Relaxed structures from a DFT study of Ta at the Σ7 (321)[-111] symmetric tilt grain boundary in bcc Mo

They can include metastable forms and reference structures, such as a clean host or a free molecule. Learned potentials proposed many of the starting structures, and made any amorphous part.

A slab (Mo149Ta), relaxed in r2SCAN with the first 20 atoms held:
150
Lattice="7.2764 6.8065 0 -6.3669 6.8065 0 0 0 37.22" pbc="T T F"
Mo 0.014 1.483 17.141
Mo -3.624 8.29 17.141
Mo -0.895 8.29 17.141
Mo 1.833 8.29 17.141
Mo 4.562 8.29 17.141
Mo -2.746 5.765 18.059
Mo -0.018 5.765 18.059
Mo 2.711 5.765 18.059
Mo 5.44 5.765 18.059
Mo 1.801 12.571 18.059
Mo -0.871 1.008 19.441
Mo -4.51 7.814 19.441
Mo -1.781 7.814 19.441
Mo 0.948 7.814 19.441
Mo 3.676 7.814 19.441
Mo -1.858 3.556 19.504
Mo 0.871 3.555 19.504
Mo 3.599 3.556 19.504
Mo -0.039 10.362 19.504
Mo 2.69 10.362 19.504
Mo -2.735 5.771 6.504
Mo -0.007 5.771 6.504
Mo 2.722 5.771 6.504
Mo 5.451 5.771 6.504
Mo 1.812 12.578 6.504
Mo -1.854 3.372 7.246
Mo 0.875 3.372 7.246
Mo 3.604 3.372 7.246
Mo -0.034 10.178 7.246
Mo 2.694 10.178 7.246
Mo -4.538 7.754 7.955
Mo -1.809 7.754 7.955
Mo 0.92 7.754 7.955
Mo 3.648 7.754 7.955
Mo 6.377 7.754 7.955
Mo -3.601 5.326 8.821
Mo -0.873 5.326 8.821
Mo 1.856 5.326 8.821
Mo 4.585 5.326 8.821
Mo 0.947 12.132 8.821
Mo -2.688 2.895 9.653
Mo 0.041 2.895 9.653
Mo 2.769 2.895 9.653
Mo -0.869 9.701 9.653
Mo 1.86 9.701 9.653
Mo -5.424 7.268 10.501
Mo -2.696 7.268 10.501
Mo 0.033 7.268 10.501
Mo 2.762 7.268 10.501
Mo 5.49 7.268 10.501
Mo -1.807 4.83 11.369
Mo 0.921 4.83 11.369
Mo 3.65 4.83 11.369
Mo 0.012 11.636 11.369
Mo 2.74 11.636 11.369
Mo -0.899 2.4 12.2
Mo 1.83 2.4 12.2
Mo -1.808 9.207 12.2
Mo 0.92 9.207 12.2
Mo 3.649 9.207 12.2
Mo -3.63 6.778 13.039
Mo -0.902 6.778 13.039
Mo 1.827 6.778 13.039
Mo 4.555 6.778 13.039
Mo 0.917 13.585 13.039
Mo -2.714 4.346 13.892
Mo 0.015 4.346 13.892
Mo 2.743 4.346 13.892
Mo -0.895 11.153 13.892
Mo 1.834 11.153 13.892
Mo 0.92 1.927 14.705
Mo -2.718 8.733 14.705
Mo 0.01 8.733 14.705
Mo 2.739 8.733 14.705
Mo 5.468 8.733 14.705
Mo -4.546 6.284 15.543
Mo -1.817 6.284 15.543
Mo 0.912 6.284 15.543
Mo 3.64 6.284 15.543
Mo 6.369 6.284 15.543
Mo -0.895 3.864 16.473
Mo 1.834 3.864 16.474
Mo -1.804 10.67 16.474
Mo 0.924 10.67 16.474
Mo 3.653 10.67 16.474
Mo -2.752 5.81 20.864
Mo -0.025 5.811 20.867
Mo 2.703 5.811 20.867
Mo 5.432 5.811 20.866
Mo 1.794 12.617 20.867
Mo 0.001 1.532 21.751
Mo -3.638 8.339 21.752
Mo -0.91 8.338 21.751
Mo 1.819 8.339 21.752
Mo 4.549 8.339 21.751
Mo -3.635 3.908 22.44
Mo -0.906 3.907 22.442
Mo 1.823 3.908 22.44
Mo -1.815 10.715 22.44
Mo 0.913 10.714 22.438
Mo -4.568 6.333 23.363
Mo -1.84 6.333 23.367
Mo 0.89 6.333 23.366
Mo 3.618 6.334 23.365
Mo 6.348 6.333 23.365
Mo -1.836 1.972 24.188
Mo 0.894 1.97 24.192
Mo -2.746 8.778 24.192
Mo -0.018 8.779 24.19
Mo 2.712 8.778 24.189
Mo -2.741 4.389 25.007
Mo -0.013 4.388 25.005
Mo 2.716 4.386 25.005
Mo -0.922 11.194 25.007
Mo 1.808 11.194 25.01
Mo -0.012 0.013 25.857
Mo -3.65 6.818 25.866
Mo -0.922 6.818 25.858
Mo 1.802 6.82 25.861
Mo 4.533 6.817 25.858
Mo -0.903 2.456 26.72
Mo 1.823 2.46 26.72
Mo -1.816 9.263 26.715
Mo 0.916 9.261 26.715
Mo 3.644 9.262 26.72
Mo -4.536 4.877 27.567
Mo -1.803 4.878 27.57
Mo 0.927 4.879 27.566
Mo 3.65 4.886 27.566
Mo 0.013 11.684 27.568
Mo -5.452 7.312 28.401
Mo -2.727 7.311 28.385
Mo -0.006 7.317 28.414
Mo 2.732 7.316 28.398
Mo 5.466 7.317 28.399
Mo -0.915 9.761 29.246
Mo -0.019 2.947 29.265
Mo 2.722 2.933 29.278
Mo 4.529 9.736 29.267
Mo 1.807 9.75 29.265
Mo -0.96 5.341 29.982
Mo -3.687 5.367 29.984
Mo 1.757 5.357 29.98
Mo 4.476 5.368 29.977
Mo 0.845 12.166 29.978
Mo -4.607 7.759 30.724
Mo 0.886 7.765 30.718
Mo 3.6 7.757 30.715
Mo 6.327 7.762 30.708
Ta -1.883 7.778 30.807
